Crystal record: Nb2SiSb3 (P-4m2)

This crystal was derived from Ti2SiSb3 (P-4m2; itself a constructed crystal) by replacing Ti by Nb.

How was it computed?
We optimised the atoms and lattice with plane-wave r2SCAN in our DFT code, keeping the symmetry. For comparison we relaxed it with PBEsol (our DFT code).

Computing times, on virtual CPUs of a shared AMD EPYC server
Method | k-points | One run
r2SCAN (our DFT code) | 10×10×5 | 66 s on 1 CPU
PBEsol (our DFT code) | 10×10×5 | 41 s on 1 CPU
r2SCAN-L (VASP) | 10×10×5 | not given
MS2 (VASP) | 10×10×5 | not given
HSE06 (our DFT code) | 8×8×4 | 1.8 min on 4 CPUs
HISS+SOC (our DFT code) | 8×8×4 | 5.1 min on 12 CPUs
PBEsol+DMFT (w2dynamics) | 10×10×4 | not given
One run is the wall time to compute the 6-atom cell from scratch, at fixed geometry with those k-points, plus any analysis of its bands, orbitals and charges, which differs between methods. DMFT's k-points and times are for primitive cells, which can have fewer atoms, and one run covers its bands and all the iterations of its loop.

The plasma energy is the unscreened one, from the bands' slopes on the Fermi surface, which was sampled on a fine grid of its own, and not on the k-mesh. It is not the plasmon's energy, which is shifted by transitions between bands. Among metals that have been measured, Drude fits to optical data mostly come within 10% of such values for simple and noble metals. They are up to about 40% lower for transition metals and their compounds, and lower still for strongly correlated ones. The mean over directions is a root mean square. The resistivity is only the part that phonons cause in a perfect, ordered crystal, by the Boltzmann equation with harmonic phonons and no thermal expansion. In tests, half of 74 compounds measured 1.1 to 2 times r2SCAN's value, or 1.2 to 2.1 times PBEsol's, in part from their defects. A quarter measured more, carbides often several times as much, and a few about a third less than was computed. The mean over directions is the inverse of the mean conductivity, and is near a polycrystal's value.

Where are the atoms?
The crystal is tetragonal (P-4m2). Its primitive cell in JSON:
{"lattice_angstrom": [[3.8567, 0.0, 0.0], [0.0, 3.8567, 0.0], [0.0, 0.0, 8.2071]], "species": ["Si", "Nb", "Nb", "Sb", "Sb", "Sb"], "fractional": [[0.0, 0.0, 0.0], [0.0, 0.5, 0.2483], [0.5, 0.0, 0.7517], [0.5, 0.5, 0.0], [0.0, 0.5, 0.6151], [0.5, 0.0, 0.3849]]}

What is known of its stability?
At 0 K, r2SCAN finds no imaginary vibration in a supercell of 192 atoms, though the machine-learned potential SevenNet-l3i5 finds it unstable, with imaginary vibration in a supercell of 24 atoms (down to 69i cm⁻¹).

What does the calculation predict?
Property | Method and value
Formation energy (eV/atom) | r2SCAN gives −0.226, PBEsol gives −0.268
Volume per atom (Å³) | r2SCAN gives 20.35, PBEsol gives 19.83
Resistivity from phonons at 300 K (mean over directions), in μΩ cm | r2SCAN gives 52.3, PBEsol gives 52.7
Drude plasma energy (mean over directions), in eV | r2SCAN gives 2.86, PBEsol gives 2.89

It has no band gap in r2SCAN. It has none in HSE06 or HISS+SOC either. Dynamical mean-field theory (PBEsol+DMFT in w2dynamics; U = 3 eV and J = 0.48 eV on Nb d; a static U of 2 eV on Sb p) describes the paramagnet at 600 K. Such results depend on U and J, and some true Mott insulators stay metals. The paramagnet is a Fermi liquid. It has a mass enhancement of 1.1 and no large unscreened d moment.